Relaxed structures: P4/nmm BiOBr(001) on Pnma CaTiO3(010)

2 cells of BiOBr(001) on 1 of CaTiO3(010), with [1-10] along [001]; the film is strained by −1.9% and −3.4% in the plane and +4.2% along its normal. The learned potential PET-MAD placed the film on the substrate, for up to three pairs of terminations. DFT then relaxed up to 6 Å on each side of the interface, with the rest of the substrate held and the rest of the film rigid, and the same atoms of each slab alone.

The interface (12 Bi, 12 Br, 10 Ca, 42 O and 10 Ti atoms), relaxed in r2SCAN+rVV10:
86
Lattice="5.3625 0 0 0 5.4441 0 0 0 56" pbc="T T F"
O 3.849 1.16 6.557
O 4.197 3.883 6.554
Ti 5.262 0.09 6.912
Ti 2.783 2.813 6.912
O 1.206 1.425 7.078
O 1.479 4.148 7.08
Ca 2.592 0.178 8.581
Ca 0.092 2.899 8.582
O 3.115 2.633 8.718
O 4.931 5.353 8.718
O 1.131 1.59 10.294
O 1.552 4.312 10.295
Ti 2.668 2.653 10.633
Ti 0.013 5.375 10.635
O 3.813 1.172 10.937
O 4.233 3.894 10.937
O 0.408 0.099 12.504
Ca 5.319 2.497 12.504
O 2.273 2.821 12.504
Ca 2.725 5.219 12.504
O 3.803 1.143 14.105
O 4.24 3.865 14.105
Ti 0 0 14.409
Ti 2.681 2.722 14.409
O 1.122 1.579 14.713
O 1.559 4.302 14.713
Ca 2.637 0.225 16.314
O 3.089 2.623 16.314
Ca 0.044 2.947 16.314
O 4.954 5.345 16.314
O 1.122 1.579 17.915
O 1.559 4.302 17.915
Ti 0 0 18.219
Ti 2.681 2.722 18.219
O 3.803 1.143 18.523
O 4.24 3.865 18.523
O 0.397 0.097 20.11
Ca 5.332 2.499 20.083
O 2.283 2.819 20.11
Ca 2.711 5.221 20.082
O 3.776 1.098 21.749
O 4.266 3.82 21.749
Ti 5.362 0.059 22.069
Ti 2.68 2.781 22.069
O 1.089 1.607 22.295
O 1.589 4.329 22.295
Ca 2.76 0.269 23.708
Ca 5.282 2.992 23.708
O 3.019 2.587 23.924
O 5.021 5.309 23.924
Br 5.336 2.28 26.721
Br 2.629 5.002 26.719
Bi 2.638 2.268 28.323
Bi 5.323 4.99 28.322
O 1.299 0.915 29.597
O 3.981 0.914 29.599
O 1.3 3.637 29.597
O 3.981 3.637 29.599
Bi 5.32 2.274 30.883
Bi 2.642 4.996 30.883
Br 2.64 2.276 32.49
Br 5.321 4.998 32.49
Br 5.319 2.279 35.177
Br 2.638 5.001 35.177
Bi 2.636 2.28 36.789
Bi 5.318 5.002 36.789
O 1.297 0.916 38.076
O 3.977 0.918 38.078
O 1.295 3.64 38.078
O 3.978 3.638 38.076
Bi 5.323 2.279 39.364
Bi 2.641 5.001 39.364
Br 2.64 2.276 40.977
Br 5.321 4.998 40.977
Br 5.319 2.279 43.664
Br 2.638 5.001 43.664
Bi 2.635 2.282 45.267
Bi 5.317 5.004 45.267
O 1.294 0.917 46.551
O 3.976 0.918 46.553
O 1.294 3.64 46.553
O 3.975 3.639 46.551
Bi 5.318 2.28 47.834
Bi 2.637 5.002 47.834
Br 2.637 2.278 49.477
Br 5.318 5 49.477

The strained slab of P4/nmm BiOBr(001) alone (12 Bi, 12 Br and 12 O atoms), relaxed in r2SCAN+rVV10:
36
Lattice="5.3625 0 0 0 5.4441 0 0 0 35.84" pbc="T T F"
Br 5.319 2.268 6.527
Br 2.637 4.99 6.526
Bi 2.637 2.268 8.16
Bi 5.318 4.99 8.16
O 1.296 0.907 9.44
O 3.977 0.907 9.44
O 1.296 3.629 9.44
O 3.978 3.629 9.44
Bi 5.318 2.268 10.72
Bi 2.637 4.99 10.72
Br 2.638 2.268 12.331
Br 5.319 4.99 12.331
Br 5.316 2.271 15.018
Br 2.635 4.993 15.018
Bi 2.634 2.272 16.63
Bi 5.315 4.994 16.63
O 1.294 0.908 17.917
O 3.974 0.909 17.919
O 1.293 3.632 17.919
O 3.976 3.63 17.917
Bi 5.32 2.271 19.206
Bi 2.639 4.993 19.206
Br 2.638 2.268 20.818
Br 5.319 4.99 20.818
Br 5.316 2.271 23.505
Br 2.635 4.993 23.505
Bi 2.633 2.274 25.108
Bi 5.314 4.996 25.108
O 1.292 0.909 26.392
O 3.973 0.91 26.394
O 1.292 3.632 26.394
O 3.973 3.631 26.392
Bi 5.316 2.272 27.675
Bi 2.634 4.994 27.675
Br 2.634 2.27 29.318
Br 5.315 4.992 29.318

The interface (12 Bi, 12 Br, 10 Ca, 42 O and 10 Ti atoms), relaxed in r2SCAN+rVV10:
86
Lattice="5.3625 0 0 0 5.4441 0 0 0 56" pbc="T T F"
O 3.027 2.587 6.657
O 5.021 5.307 6.657
Ca 2.774 0.259 6.867
Ca 5.277 2.984 6.867
O 1.096 1.595 8.274
O 1.587 4.319 8.273
Ti 0.003 0.055 8.509
Ti 2.682 2.776 8.508
O 3.775 1.091 8.822
O 4.27 3.814 8.821
O 0.396 0.098 10.469
Ca 5.337 2.506 10.494
O 2.286 2.821 10.469
Ca 2.708 5.226 10.494
O 3.803 1.143 12.052
O 4.24 3.865 12.052
Ti 0 0 12.356
Ti 2.681 2.722 12.356
O 1.122 1.579 12.66
O 1.559 4.302 12.66
Ca 2.637 0.225 14.261
O 3.089 2.623 14.261
Ca 0.044 2.947 14.261
O 4.954 5.345 14.261
O 1.122 1.579 15.861
O 1.559 4.302 15.861
Ti 0 0 16.166
Ti 2.681 2.722 16.166
O 3.803 1.143 16.47
O 4.24 3.865 16.47
O 0.408 0.099 18.07
Ca 5.319 2.497 18.07
O 2.273 2.821 18.07
Ca 2.725 5.219 18.07
O 3.811 1.175 19.637
O 4.231 3.897 19.637
Ti 2.668 2.655 19.948
Ti 0.013 5.378 19.948
O 1.126 1.597 20.285
O 1.553 4.319 20.285
O 3.108 2.637 21.865
O 4.933 5.359 21.865
Ca 2.592 0.189 21.999
Ca 0.087 2.912 21.998
O 1.188 1.442 23.505
O 1.489 4.164 23.504
Ti 5.263 0.095 23.678
Ti 2.777 2.817 23.678
O 3.821 1.141 24.01
O 4.219 3.863 24.012
Br 0.026 0.081 26.657
Br 2.628 2.803 26.654
Bi 2.664 0.087 28.24
Bi 5.349 2.808 28.238
O 1.326 1.447 29.518
O 4.005 1.448 29.525
O 1.322 4.169 29.517
O 4.009 4.168 29.525
Bi 5.344 0.088 30.803
Bi 2.668 2.81 30.803
Br 2.665 0.089 32.415
Br 5.346 2.811 32.415
Br 5.344 0.092 35.102
Br 2.662 2.814 35.102
Bi 2.661 0.093 36.714
Bi 5.342 2.815 36.714
O 1.32 1.453 38.003
O 4.003 1.451 38.001
O 1.321 4.173 38.001
O 4.001 4.175 38.003
Bi 5.347 0.092 39.289
Bi 2.666 2.814 39.289
Br 2.665 0.089 40.902
Br 5.346 2.811 40.902
Br 5.344 0.092 43.588
Br 2.662 2.814 43.588
Bi 2.66 0.095 45.191
Bi 5.341 2.817 45.191
O 1.319 1.453 46.477
O 4 1.452 46.476
O 1.319 4.174 46.476
O 4 4.176 46.477
Bi 5.343 0.093 47.759
Bi 2.662 2.815 47.759
Br 2.661 0.091 49.401
Br 5.343 2.813 49.401
